Relaxed structures from a DFT study of these cases:
- a 2-atom Ni cluster on Si(111), with one CH3 on each top Si atom
- a single Ni adatom on Si(111), with one CH3 on each top Si atom
- a 3-atom Ni cluster on Si(111), with one CH3 on each top Si atom
- a 4-atom Ni cluster on Si(111), with one CH3 on each top Si atom
- a 5-atom Ni cluster on Si(111), with one CH3 on each top Si atom
- a 6-atom Ni cluster on Si(111), with one CH3 on each top Si atom

They can include metastable forms and reference structures, such as a clean host or a free molecule. Learned potentials proposed many of the starting structures, and made any amorphous part.

A slab (C9H36Ni3Si54), relaxed in r2SCAN+rVV10 with the first 27 atoms held:
102
Lattice="11.531 0 0 -5.7655 9.9861 0 0 0 29.4" pbc="T T F"
H 1.919 1.111 2
H 5.762 1.111 2
H 9.606 1.111 2
H -0.003 4.44 2
H 3.841 4.44 2
H 7.684 4.44 2
H -1.925 7.769 2
H 1.919 7.769 2
H 5.762 7.769 2
Si 1.919 1.111 3.496
Si 5.762 1.111 3.496
Si 9.606 1.111 3.496
Si -0.003 4.44 3.496
Si 3.841 4.44 3.496
Si 7.684 4.44 3.496
Si -1.925 7.769 3.496
Si 1.919 7.769 3.496
Si 5.762 7.769 3.496
Si 3.841 0.002 4.28
Si 7.684 0.002 4.28
Si 11.528 0.002 4.28
Si 1.919 3.33 4.28
Si 5.762 3.33 4.28
Si 9.606 3.33 4.28
Si -0.003 6.659 4.28
Si 3.841 6.659 4.28
Si 7.684 6.659 4.28
Si 3.842 0.004 6.628
Si 7.674 0.005 6.634
Si 11.517 0.009 6.621
Si -1.928 3.338 6.644
Si 1.924 3.328 6.627
Si 5.756 3.321 6.626
Si -0.002 6.668 6.624
Si 3.827 6.662 6.623
Si 7.67 6.67 6.644
Si 0.006 2.222 7.414
Si 3.837 2.215 7.427
Si 7.676 2.223 7.425
Si 1.912 5.545 7.408
Si 5.74 5.54 7.395
Si -1.923 5.567 7.407
Si -3.855 8.903 7.408
Si -0.012 8.878 7.432
Si 3.836 8.882 7.401
Si 5.715 5.509 9.738
Si -1.756 5.586 9.744
Si 3.858 8.879 9.742
Si 0.051 2.172 9.768
Si 3.838 2.204 9.784
Si 7.638 2.191 9.782
Si 1.938 5.54 9.753
Ni 7.678 6.672 9.813
Si -3.86 8.946 9.76
Si 0.004 8.864 9.789
Ni 9.602 3.335 9.945
Si 1.939 7.761 10.546
Si 1.927 1.109 10.623
Si 5.75 1.094 10.598
Si 9.592 1.073 10.603
Si 0.097 4.386 10.614
Si 3.831 4.418 10.57
Si 7.678 4.455 10.624
Si -1.927 7.836 10.631
Si 5.741 7.76 10.576
Ni -2.588 5.998 11.813
C 9.639 1.008 12.508
C 1.907 1.1 12.522
C 5.786 1.14 12.499
C 0.112 4.428 12.52
C 3.804 4.397 12.472
C 5.715 7.743 12.483
C 1.929 7.75 12.452
C 7.618 4.458 12.578
C -1.877 7.915 12.582
H 3.158 3.594 12.83
H 1.271 6.966 12.831
H 1.575 8.705 12.845
H 9.087 0.151 12.898
H 1.321 0.26 12.898
H 5.08 0.431 12.932
H 6.783 0.893 12.868
H 10.669 0.936 12.863
H 2.919 1.02 12.922
H 9.211 1.917 12.935
H 1.464 2.02 12.905
H 5.531 2.136 12.862
H 7.693 3.417 12.896
H -0.501 3.618 12.921
H 4.8 4.219 12.877
H 1.121 4.338 12.924
H 3.431 5.339 12.879
H -0.31 5.372 12.881
H 5.121 6.905 12.853
H 2.929 7.574 12.852
H 6.73 7.62 12.867
H -0.852 8.108 12.9
H -2.526 8.722 12.922
H 5.295 8.662 12.894
H 6.701 4.892 12.976
H 8.458 4.944 13.176
H -2.201 7.032 13.219

A slab (C9H36Ni3Si54), relaxed in r2SCAN+rVV10 with the first 27 atoms held:
102
Lattice="11.531 0 0 -5.7655 9.9861 0 0 0 29.4" pbc="T T F"
H 1.919 1.111 2
H 5.762 1.111 2
H 9.606 1.111 2
H -0.003 4.44 2
H 3.841 4.44 2
H 7.684 4.44 2
H -1.925 7.769 2
H 1.919 7.769 2
H 5.762 7.769 2
Si 1.919 1.111 3.496
Si 5.762 1.111 3.496
Si 9.606 1.111 3.496
Si -0.003 4.44 3.496
Si 3.841 4.44 3.496
Si 7.684 4.44 3.496
Si -1.925 7.769 3.496
Si 1.919 7.769 3.496
Si 5.762 7.769 3.496
Si 3.841 0.002 4.28
Si 7.684 0.002 4.28
Si 11.528 0.002 4.28
Si 1.919 3.33 4.28
Si 5.762 3.33 4.28
Si 9.606 3.33 4.28
Si -0.003 6.659 4.28
Si 3.841 6.659 4.28
Si 7.684 6.659 4.28
Si 3.842 0.004 6.628
Si 7.673 0.004 6.634
Si 11.517 0.009 6.621
Si 1.924 3.327 6.627
Si 5.756 3.321 6.626
Si 9.602 3.338 6.645
Si -0.003 6.667 6.624
Si 3.827 6.661 6.623
Si 7.67 6.669 6.644
Si 0.006 2.222 7.413
Si 3.837 2.214 7.427
Si 7.675 2.222 7.425
Si 1.911 5.544 7.408
Si 5.74 5.539 7.396
Si -1.923 5.567 7.409
Si -3.855 8.903 7.408
Si -0.013 8.878 7.432
Si 3.836 8.881 7.402
Si 5.716 5.507 9.739
Si -1.757 5.586 9.747
Si 3.857 8.878 9.743
Si 0.049 2.171 9.768
Si 3.837 2.203 9.784
Si 7.637 2.19 9.782
Si 1.938 5.54 9.753
Ni 7.676 6.672 9.813
Si -3.862 8.946 9.76
Si 0.004 8.863 9.789
Ni 9.601 3.333 9.938
Si 1.938 7.759 10.546
Si 1.926 1.109 10.623
Si 5.749 1.093 10.598
Si 9.591 1.073 10.602
Si 0.096 4.385 10.613
Si 3.831 4.417 10.571
Si 7.679 4.455 10.623
Si -1.929 7.837 10.629
Si 5.74 7.759 10.576
Ni -2.591 6.003 11.815
C 9.639 1.007 12.508
C 1.906 1.102 12.522
C 5.785 1.139 12.499
C 0.106 4.427 12.519
C 3.802 4.396 12.473
C 1.924 7.747 12.453
C 5.714 7.742 12.482
C 7.619 4.457 12.577
C -1.881 7.918 12.58
H 3.153 3.595 12.83
H 1.262 6.964 12.828
H 1.573 8.702 12.846
H 9.085 0.151 12.897
H 1.319 0.263 12.899
H 5.075 0.433 12.931
H 6.781 0.888 12.869
H 10.668 0.931 12.862
H 2.917 1.022 12.923
H 9.213 1.916 12.936
H 1.463 2.023 12.904
H 5.534 2.136 12.862
H 7.698 3.416 12.893
H -0.494 3.606 12.918
H 4.797 4.215 12.879
H 1.115 4.354 12.927
H 3.432 5.339 12.878
H -0.335 5.362 12.878
H 5.126 6.9 12.853
H 2.922 7.567 12.855
H 6.731 7.624 12.866
H -0.857 8.11 12.901
H -2.53 8.727 12.919
H 5.289 8.657 12.895
H 6.7 4.886 12.974
H 8.456 4.945 13.177
H -2.208 7.038 13.22

A slab (C9H36Ni3Si54), relaxed in r2SCAN+rVV10 with the first 27 atoms held:
102
Lattice="11.531 0 0 -5.7655 9.9861 0 0 0 29.4" pbc="T T F"
H 1.919 1.111 2
H 5.762 1.111 2
H 9.606 1.111 2
H -0.003 4.44 2
H 3.841 4.44 2
H 7.684 4.44 2
H -1.925 7.769 2
H 1.919 7.769 2
H 5.762 7.769 2
Si 1.919 1.111 3.496
Si 5.762 1.111 3.496
Si 9.606 1.111 3.496
Si -0.003 4.44 3.496
Si 3.841 4.44 3.496
Si 7.684 4.44 3.496
Si -1.925 7.769 3.496
Si 1.919 7.769 3.496
Si 5.762 7.769 3.496
Si 3.841 0.002 4.28
Si 7.684 0.002 4.28
Si 11.528 0.002 4.28
Si 1.919 3.33 4.28
Si 5.762 3.33 4.28
Si 9.606 3.33 4.28
Si -0.003 6.659 4.28
Si 3.841 6.659 4.28
Si 7.684 6.659 4.28
Si 11.519 -0.001 6.624
Si 1.917 3.337 6.627
Si 5.76 3.318 6.621
Si 9.61 3.319 6.623
Si 7.681 6.643 6.644
Si 0.007 6.66 6.626
Si 3.837 6.661 6.628
Si -1.931 9.982 6.645
Si 1.92 9.979 6.634
Si 0.003 2.219 7.408
Si 3.833 2.229 7.414
Si 7.682 2.217 7.402
Si -1.906 5.537 7.396
Si 5.744 5.531 7.408
Si 1.925 5.551 7.427
Si -3.865 8.872 7.408
Si -0.002 8.871 7.425
Si 3.844 8.872 7.432
Si 7.673 2.237 9.743
Si -1.868 5.533 9.739
Si -3.965 9.009 9.746
Si -0.006 2.245 9.754
Si 3.854 2.296 9.768
Si 5.71 5.507 9.759
Si 1.933 5.559 9.784
Ni 7.675 6.65 9.815
Si 0.044 8.855 9.782
Si 3.848 8.895 9.79
Ni -1.928 9.985 9.943
Si 9.601 1.136 10.547
Si 5.8 1.121 10.604
Si 1.915 1.228 10.615
Si 0.019 4.446 10.571
Si 7.702 4.428 10.577
Si 3.837 4.453 10.623
Si 5.703 7.736 10.631
Si -1.937 7.759 10.623
Si 1.938 7.77 10.598
Ni -3.909 8.083 11.814
C 9.614 1.133 12.453
C 1.87 1.223 12.52
C 5.831 1.198 12.509
C 0.05 4.434 12.473
C 3.856 4.441 12.522
C 7.73 4.415 12.483
C 1.878 7.779 12.499
C -1.911 7.707 12.578
C 5.609 7.737 12.581
H 8.963 0.35 12.846
H 10.622 0.953 12.832
H 1.069 4.28 12.832
H 1.26 0.389 12.883
H 5.247 0.381 12.937
H 2.877 1.094 12.922
H 6.847 1.138 12.901
H 1.448 2.145 12.923
H 5.389 2.132 12.86
H 9.269 2.087 12.852
H -0.579 3.642 12.88
H 3.286 3.593 12.906
H 7.139 3.597 12.897
H 8.753 4.313 12.853
H 4.877 4.361 12.898
H -0.295 5.386 12.876
H 3.412 5.355 12.922
H 7.337 5.36 12.867
H 5.235 6.771 12.92
H 1.138 7.064 12.861
H 2.844 7.517 12.934
H -1.047 8.293 12.895
H 4.928 8.527 12.901
H 1.598 8.768 12.867
H -1.829 6.697 12.977
H 6.534 7.897 13.22
H -2.752 8.193 13.174

A slab (C9H36Ni3Si54), relaxed in r2SCAN+rVV10 with the first 27 atoms held:
102
Lattice="11.531 0 0 -5.7655 9.9861 0 0 0 29.4" pbc="T T F"
H 1.919 1.111 2
H 5.762 1.111 2
H 9.606 1.111 2
H -0.003 4.44 2
H 3.841 4.44 2
H 7.684 4.44 2
H -1.925 7.769 2
H 1.919 7.769 2
H 5.762 7.769 2
Si 1.919 1.111 3.496
Si 5.762 1.111 3.496
Si 9.606 1.111 3.496
Si -0.003 4.44 3.496
Si 3.841 4.44 3.496
Si 7.684 4.44 3.496
Si -1.925 7.769 3.496
Si 1.919 7.769 3.496
Si 5.762 7.769 3.496
Si 3.841 0.002 4.28
Si 7.684 0.002 4.28
Si 11.528 0.002 4.28
Si 1.919 3.33 4.28
Si 5.762 3.33 4.28
Si 9.606 3.33 4.28
Si -0.003 6.659 4.28
Si 3.841 6.659 4.28
Si 7.684 6.659 4.28
Si 3.851 0.014 6.644
Si 7.694 0.003 6.624
Si 11.527 0.003 6.624
Si -1.912 3.325 6.635
Si 1.913 3.333 6.63
Si 5.769 3.335 6.621
Si -3.842 6.657 6.643
Si 0 6.652 6.626
Si 3.834 6.655 6.627
Si 0.009 2.212 7.437
Si 3.843 2.248 7.412
Si 7.685 2.223 7.402
Si -1.914 5.543 7.424
Si 1.918 5.546 7.428
Si 5.752 5.548 7.413
Si -3.849 8.887 7.401
Si 0.013 8.871 7.397
Si 3.844 8.871 7.41
Si 7.662 2.22 9.744
Si 0.036 8.837 9.741
Si -4.032 8.927 9.732
Ni 3.838 0.013 9.844
Si -0.005 2.2 9.796
Si 3.85 2.288 9.764
Si -1.893 5.512 9.78
Si 1.908 5.537 9.786
Si 5.701 5.502 9.768
Si 3.812 8.868 9.757
Ni 7.675 6.675 9.947
Si 9.581 1.103 10.546
Si 5.78 1.1 10.581
Si 1.928 1.168 10.641
Si 0.001 4.415 10.597
Si 3.819 4.445 10.621
Si 7.676 4.404 10.601
Si 5.66 7.726 10.618
Si -1.917 7.764 10.619
Si 1.915 7.752 10.577
Ni -3.203 9.246 11.81
C 9.559 1.087 12.452
C 5.77 1.151 12.488
C 0.03 4.39 12.499
C 7.676 4.367 12.508
C 3.831 4.493 12.519
C 1.888 7.791 12.48
C 5.616 7.753 12.525
C 1.929 1.187 12.593
C -1.855 7.7 12.576
H 8.883 0.317 12.827
H 5.335 2.088 12.841
H 1.463 8.731 12.836
H 5.156 0.337 12.879
H 10.552 0.873 12.851
H 6.773 1.067 12.91
H 1.004 1.661 12.922
H 9.232 2.047 12.853
H 7.139 3.501 12.897
H -0.677 3.655 12.889
H 3.206 3.704 12.937
H 1.024 4.124 12.861
H 8.697 4.331 12.894
H 4.842 4.374 12.91
H 7.205 5.27 12.902
H -0.23 5.365 12.913
H 3.434 5.446 12.873
H -2.127 6.687 12.874
H 4.99 6.947 12.911
H 1.284 6.974 12.878
H 6.62 7.608 12.932
H 2.894 7.702 12.891
H -0.855 7.938 12.938
H 5.228 8.7 12.903
H 2.778 1.738 12.993
H 1.92 0.209 13.175
H -2.539 8.345 13.216

A slab (C9H36Ni3Si54, net moment 2 μB), relaxed in r2SCAN+rVV10 with the first 27 atoms held:
102
Lattice="11.531 0 0 -5.7655 9.9861 0 0 0 29.4" pbc="T T F"
H 1.919 1.111 2
H 5.762 1.111 2
H 9.606 1.111 2
H -0.003 4.44 2
H 3.841 4.44 2
H 7.684 4.44 2
H -1.925 7.769 2
H 1.919 7.769 2
H 5.762 7.769 2
Si 1.919 1.111 3.496
Si 5.762 1.111 3.496
Si 9.606 1.111 3.496
Si -0.003 4.44 3.496
Si 3.841 4.44 3.496
Si 7.684 4.44 3.496
Si -1.925 7.769 3.496
Si 1.919 7.769 3.496
Si 5.762 7.769 3.496
Si 3.841 0.002 4.28
Si 7.684 0.002 4.28
Si 11.528 0.002 4.28
Si 1.919 3.33 4.28
Si 5.762 3.33 4.28
Si 9.606 3.33 4.28
Si -0.003 6.659 4.28
Si 3.841 6.659 4.28
Si 7.684 6.659 4.28
Si 3.837 0.004 6.629
Si 7.682 0.005 6.633
Si 11.526 0.002 6.63
Si 1.913 3.334 6.627
Si 5.761 3.33 6.634
Si 9.6 3.324 6.633
Si -3.846 6.66 6.629
Si 0.001 6.656 6.622
Si 3.84 6.663 6.629
Si -0.005 2.221 7.413
Si 3.833 2.226 7.408
Si 7.678 2.22 7.437
Si -1.92 5.548 7.397
Si 1.921 5.552 7.413
Si 5.761 5.552 7.409
Si -3.849 8.879 7.413
Si -0.007 8.873 7.397
Si 3.838 8.881 7.415
Si -1.907 5.555 9.742
Si -0.001 8.859 9.742
Si -0.008 2.221 9.764
Si 3.825 2.227 9.757
Si 7.683 2.217 9.804
Si 1.923 5.552 9.764
Si 5.752 5.563 9.76
Si -3.848 8.881 9.765
Si 3.838 8.886 9.767
Si 5.736 1.09 10.511
Si 7.691 4.465 10.509
Si -1.926 7.766 10.547
Si 1.912 1.112 10.557
Si 9.613 1.11 10.58
Si 0.005 4.439 10.553
Si 3.842 4.444 10.561
Si 1.919 7.772 10.555
Si 5.759 7.779 10.557
C 5.571 1.021 12.407
C 7.782 4.568 12.422
C 1.913 1.103 12.464
C 9.656 1.101 12.479
C 0.046 4.44 12.458
C 3.836 4.507 12.462
C -1.929 7.718 12.455
C 1.885 7.805 12.458
C 5.751 7.785 12.463
H 4.599 0.613 12.684
H 8.516 3.767 12.727
H 8.156 5.542 12.739
H 6.401 0.383 12.828
H 5.616 2.09 12.784
H 0.686 3.636 12.825
H 6.752 4.4 12.834
H 0.442 5.382 12.84
H 4.12 5.503 12.807
H -1.384 6.848 12.824
H -2.949 7.668 12.84
H 0.867 7.665 12.828
H 4.732 7.704 12.846
H 2.249 8.76 12.843
H 2.442 0.23 12.853
H 10.216 0.245 12.858
H 0.893 1.071 12.852
H 8.647 1.064 12.915
H 2.4 1.993 12.867
H 10.126 2.006 12.87
H 4.534 3.798 12.914
H -0.945 4.291 12.891
H 2.842 4.29 12.858
H 2.504 7.014 12.882
H 6.326 6.952 12.87
H -1.46 8.604 12.883
H 6.179 8.71 12.852
Ni 6.489 1.584 14.175
Ni 7.575 3.539 14.221
Ni 7.418 2.369 16.053

A slab (C9H36Ni3Si54), relaxed in PBEsol with the first 27 atoms held:
102
Lattice="11.531 0 0 -5.7655 9.9861 0 0 0 29.4" pbc="T T F"
H 1.919 1.111 2
H 5.762 1.111 2
H 9.606 1.111 2
H -0.003 4.44 2
H 3.841 4.44 2
H 7.684 4.44 2
H -1.925 7.769 2
H 1.919 7.769 2
H 5.762 7.769 2
Si 1.919 1.111 3.496
Si 5.762 1.111 3.496
Si 9.606 1.111 3.496
Si -0.003 4.44 3.496
Si 3.841 4.44 3.496
Si 7.684 4.44 3.496
Si -1.925 7.769 3.496
Si 1.919 7.769 3.496
Si 5.762 7.769 3.496
Si 3.841 0.002 4.28
Si 7.684 0.002 4.28
Si 11.528 0.002 4.28
Si 1.919 3.33 4.28
Si 5.762 3.33 4.28
Si 9.606 3.33 4.28
Si -0.003 6.659 4.28
Si 3.841 6.659 4.28
Si 7.684 6.659 4.28
Si 3.823 0.075 6.643
Si 5.691 3.31 6.642
Si 9.551 3.334 6.627
Si 1.734 3.436 6.586
Si 3.852 6.649 6.625
Si -0.033 6.707 6.627
Si 7.684 6.66 6.621
Si -5.755 9.982 6.625
Si 1.967 9.96 6.623
Si 3.623 2.347 7.299
Si -0.076 2.204 7.423
Si 7.674 2.17 7.438
Si 5.772 5.535 7.407
Si -1.932 5.555 7.403
Si 1.896 5.619 7.425
Si -3.83 8.879 7.407
Si 0.037 8.914 7.442
Si 3.883 8.853 7.433
Ni 5.484 1.274 8.008
Si 3.775 2.258 9.639
Ni 5.827 3.229 9.704
Si -1.891 5.531 9.741
Ni -1.798 9.984 9.71
Si 7.837 2.119 9.784
Si 0.079 2.189 9.767
Si 1.986 5.493 9.769
Si 5.822 5.558 9.752
Si -3.82 8.822 9.751
Si 0.165 8.796 9.79
Si 3.931 8.828 9.79
Si 0.036 4.415 10.538
Si 1.973 1.05 10.587
Si 9.738 1.046 10.612
Si 5.869 1.056 10.61
Si 3.916 4.416 10.59
Si 7.755 4.386 10.565
Si -1.832 7.734 10.568
Si 2.045 7.686 10.614
Si 5.842 7.724 10.613
C 0.02 4.41 12.444
C 1.94 1.092 12.487
C 5.75 1.129 12.512
C 9.67 1.054 12.513
C 3.874 4.427 12.491
C 7.747 4.436 12.47
C -1.882 7.723 12.473
C 1.996 7.716 12.515
C 5.842 7.731 12.51
H 4.701 1.218 12.839
H 0.683 3.623 12.836
H -0.996 4.223 12.826
H 0.363 5.376 12.844
H 8.209 5.363 12.845
H -2.915 7.634 12.844
H 2.518 0.251 12.901
H 10.308 0.262 12.936
H 8.638 0.884 12.857
H 0.908 1.027 12.865
H 2.382 2.029 12.862
H 6.312 1.991 12.903
H 10.011 2.022 12.913
H 4.454 3.582 12.891
H 8.306 3.583 12.887
H 2.84 4.35 12.864
H 6.715 4.382 12.852
H 4.312 5.357 12.886
H -1.301 6.879 12.878
H 2.657 6.945 12.941
H 6.485 6.93 12.907
H 0.972 7.525 12.873
H 4.822 7.58 12.897
H -1.458 8.659 12.87
H 2.314 8.698 12.897
H 6.215 8.695 12.89
H 6.167 0.208 12.952

A slab (C9H36Ni3Si54), relaxed in rev-vdW-DF2 with the first 27 atoms held:
102
Lattice="11.531 0 0 -5.7655 9.9861 0 0 0 29.4" pbc="T T F"
H 1.919 1.111 2
H 5.762 1.111 2
H 9.606 1.111 2
H -0.003 4.44 2
H 3.841 4.44 2
H 7.684 4.44 2
H -1.925 7.769 2
H 1.919 7.769 2
H 5.762 7.769 2
Si 1.919 1.111 3.496
Si 5.762 1.111 3.496
Si 9.606 1.111 3.496
Si -0.003 4.44 3.496
Si 3.841 4.44 3.496
Si 7.684 4.44 3.496
Si -1.925 7.769 3.496
Si 1.919 7.769 3.496
Si 5.762 7.769 3.496
Si 3.841 0.002 4.28
Si 7.684 0.002 4.28
Si 11.528 0.002 4.28
Si 1.919 3.33 4.28
Si 5.762 3.33 4.28
Si 9.606 3.33 4.28
Si -0.003 6.659 4.28
Si 3.841 6.659 4.28
Si 7.684 6.659 4.28
Si 9.559 3.334 6.64
Si 1.755 3.424 6.6
Si 3.853 6.646 6.637
Si -0.028 6.699 6.64
Si 7.682 6.661 6.633
Si -5.752 9.982 6.637
Si 1.976 9.955 6.629
Si 3.827 0.064 6.653
Si 5.701 3.313 6.653
Si 3.639 2.338 7.337
Si -0.066 2.205 7.447
Si 5.772 5.537 7.436
Si -1.934 5.556 7.428
Si 1.9 5.609 7.448
Si -3.83 8.878 7.435
Si 7.678 2.167 7.452
Si 0.041 8.911 7.454
Si 3.887 8.85 7.455
Ni 5.481 1.277 8.097
Si 3.733 2.283 9.701
Ni 3.951 0.026 9.832
Si 7.816 2.133 9.818
Si 0.057 2.194 9.804
Ni 5.796 3.229 9.828
Si -1.898 5.535 9.776
Si 1.97 5.509 9.806
Si 5.809 5.567 9.795
Si -3.835 8.828 9.793
Si 0.143 8.807 9.821
Si 3.915 8.836 9.822
Si 9.712 1.056 10.649
Si 0.027 4.42 10.582
Si 7.75 4.402 10.619
Si -1.847 7.732 10.621
Si 1.937 1.06 10.653
Si 5.874 1.052 10.701
Si 3.889 4.442 10.657
Si 2.023 7.702 10.65
Si 5.825 7.735 10.658
C 0.014 4.411 12.497
C 7.748 4.442 12.535
C -1.888 7.72 12.536
C 1.913 1.103 12.563
C 5.777 1.107 12.615
C 9.651 1.059 12.561
C 3.852 4.45 12.569
C 1.979 7.729 12.562
C 5.827 7.743 12.566
H 8.62 0.901 12.91
H 2.39 2.022 12.934
H 0.674 3.624 12.888
H 8.285 3.573 12.942
H -0.999 4.229 12.883
H 2.822 4.416 12.949
H 6.718 4.408 12.918
H 0.362 5.373 12.899
H 8.232 5.35 12.918
H -1.323 6.869 12.942
H 0.958 7.548 12.926
H -2.92 7.651 12.911
H -1.448 8.647 12.932
H 2.308 8.705 12.945
H 6.21 8.7 12.946
H 2.465 0.245 12.973
H 6.19 0.179 13.042
H 10.278 0.259 12.981
H 0.886 1.074 12.952
H 4.735 1.198 12.954
H 6.348 1.959 13.012
H 10.004 2.018 12.965
H 4.398 3.582 12.961
H 4.332 5.356 12.965
H 6.459 6.937 12.963
H 2.634 6.955 12.986
H 4.808 7.605 12.955

A slab (C9H36Ni3Si54), relaxed in PBEsol with the first 27 atoms held:
102
Lattice="11.531 0 0 -5.7655 9.9861 0 0 0 29.4" pbc="T T F"
H 1.919 1.111 2
H 5.762 1.111 2
H 9.606 1.111 2
H -0.003 4.44 2
H 3.841 4.44 2
H 7.684 4.44 2
H -1.925 7.769 2
H 1.919 7.769 2
H 5.762 7.769 2
Si 1.919 1.111 3.496
Si 5.762 1.111 3.496
Si 9.606 1.111 3.496
Si -0.003 4.44 3.496
Si 3.841 4.44 3.496
Si 7.684 4.44 3.496
Si -1.925 7.769 3.496
Si 1.919 7.769 3.496
Si 5.762 7.769 3.496
Si 3.841 0.002 4.28
Si 7.684 0.002 4.28
Si 11.528 0.002 4.28
Si 1.919 3.33 4.28
Si 5.762 3.33 4.28
Si 9.606 3.33 4.28
Si -0.003 6.659 4.28
Si 3.841 6.659 4.28
Si 7.684 6.659 4.28
Si -0.001 0.005 6.621
Si 3.854 0.018 6.647
Si 7.701 0.005 6.618
Si -1.91 3.326 6.63
Si 1.913 3.336 6.625
Si 5.776 3.34 6.616
Si -3.84 6.663 6.645
Si 0.002 6.653 6.621
Si 3.835 6.656 6.625
Si 0.009 2.213 7.431
Si 7.689 2.224 7.394
Si 3.847 2.255 7.398
Si -1.913 5.543 7.413
Si 1.919 5.548 7.421
Si 5.754 5.552 7.409
Si -3.845 8.892 7.403
Si 0.019 8.874 7.382
Si 3.847 8.873 7.404
Ni 3.828 0.005 9.742
Si 7.658 2.22 9.732
Si 3.853 2.289 9.743
Si 0.045 8.831 9.718
Si -4.045 8.925 9.733
Si 3.817 8.868 9.748
Si -0.009 2.197 9.788
Si -1.889 5.502 9.762
Si 1.91 5.533 9.776
Si 5.694 5.492 9.759
Ni 7.67 6.664 9.87
Si 9.575 1.103 10.54
Si 5.773 1.088 10.55
Si 1.935 1.171 10.616
Si 0.006 4.412 10.592
Si 3.815 4.441 10.616
Si 7.677 4.406 10.587
Si 1.923 7.747 10.567
Si 5.656 7.709 10.613
Si -1.922 7.764 10.565
Ni -3.141 9.289 11.803
C 9.551 1.097 12.447
C 5.743 1.141 12.456
C 0.013 4.397 12.494
C 7.668 4.368 12.493
C 3.823 4.501 12.512
C -1.862 7.716 12.518
C 1.88 7.798 12.469
C 5.626 7.758 12.516
C 1.964 1.183 12.563
H 5.066 0.359 12.838
H 8.828 0.358 12.826
H 5.358 2.113 12.804
H 9.27 2.086 12.842
H -2.121 6.686 12.805
H 1.495 8.769 12.818
H 10.541 0.832 12.852
H 6.745 0.996 12.889
H 0.983 1.539 12.912
H 2.75 1.852 12.941
H 7.122 3.493 12.877
H -0.751 3.703 12.879
H 3.145 3.748 12.939
H 0.993 4.067 12.873
H 4.833 4.329 12.913
H 8.695 4.328 12.89
H 7.191 5.278 12.888
H -0.193 5.399 12.902
H 3.474 5.487 12.855
H 5.017 6.937 12.925
H 1.226 7.006 12.867
H 6.649 7.648 12.914
H 2.888 7.66 12.891
H -0.859 7.971 12.889
H 5.217 8.712 12.882
H 2.11 0.214 13.182
H -2.576 8.337 13.179

A slab (C9H36Ni3Si54), relaxed in rev-vdW-DF2 with the first 27 atoms held:
102
Lattice="11.531 0 0 -5.7655 9.9861 0 0 0 29.4" pbc="T T F"
H 1.919 1.111 2
H 5.762 1.111 2
H 9.606 1.111 2
H -0.003 4.44 2
H 3.841 4.44 2
H 7.684 4.44 2
H -1.925 7.769 2
H 1.919 7.769 2
H 5.762 7.769 2
Si 1.919 1.111 3.496
Si 5.762 1.111 3.496
Si 9.606 1.111 3.496
Si -0.003 4.44 3.496
Si 3.841 4.44 3.496
Si 7.684 4.44 3.496
Si -1.925 7.769 3.496
Si 1.919 7.769 3.496
Si 5.762 7.769 3.496
Si 3.841 0.002 4.28
Si 7.684 0.002 4.28
Si 11.528 0.002 4.28
Si 1.919 3.33 4.28
Si 5.762 3.33 4.28
Si 9.606 3.33 4.28
Si -0.003 6.659 4.28
Si 3.841 6.659 4.28
Si 7.684 6.659 4.28
Si -0.003 0.005 6.63
Si 7.698 0.005 6.631
Si -1.91 3.327 6.643
Si 1.914 3.335 6.637
Si 5.772 3.339 6.628
Si 0.002 6.652 6.633
Si 3.835 6.655 6.635
Si 3.853 0.017 6.655
Si -3.841 6.66 6.655
Si 7.687 2.225 7.417
Si 3.845 2.252 7.426
Si -1.912 5.544 7.44
Si 1.919 5.547 7.444
Si 5.753 5.55 7.431
Si -3.847 8.89 7.418
Si 0.017 8.871 7.409
Si 3.846 8.872 7.425
Si 0.01 2.212 7.453
Si -0.004 2.198 9.82
Si 7.665 2.223 9.765
Si 3.854 2.292 9.786
Si -1.886 5.502 9.802
Si 1.912 5.534 9.81
Si 5.698 5.499 9.792
Si 0.05 8.837 9.758
Si -4.053 8.938 9.756
Si 3.811 8.871 9.779
Ni 3.836 0.007 9.862
Ni -3.852 6.681 9.978
Si 5.788 1.101 10.608
Si 9.58 1.104 10.578
Si 0.009 4.41 10.631
Si 7.678 4.402 10.638
Si 1.921 7.747 10.608
Si 1.928 1.176 10.681
Si 3.82 4.445 10.657
Si 5.647 7.723 10.657
Si -1.897 7.754 10.652
Ni -3.198 9.241 11.862
C 9.56 1.086 12.494
C 5.768 1.151 12.524
C 0.032 4.39 12.544
C 1.885 7.787 12.522
C 1.93 1.197 12.642
C 7.671 4.367 12.555
C 3.832 4.496 12.564
C -1.84 7.686 12.616
C 5.609 7.749 12.573
H 5.147 0.331 12.913
H 8.875 0.315 12.872
H 10.559 0.866 12.896
H 5.328 2.095 12.879
H 9.236 2.055 12.897
H 7.134 3.493 12.947
H -0.685 3.654 12.936
H 1.03 4.12 12.914
H 8.698 4.338 12.948
H 7.189 5.275 12.948
H 3.435 5.457 12.919
H -2.101 6.66 12.909
H 1.279 6.962 12.92
H 2.897 7.697 12.938
H 1.456 8.732 12.88
H 6.776 1.066 12.953
H 0.984 1.648 12.968
H 2.767 1.787 13.036
H 3.2 3.704 12.988
H 4.85 4.374 12.959
H -0.229 5.373 12.958
H 4.978 6.938 12.964
H 6.623 7.602 12.978
H -0.84 7.94 12.991
H 5.222 8.704 12.956
H 1.957 0.222 13.242
H -2.545 8.318 13.263
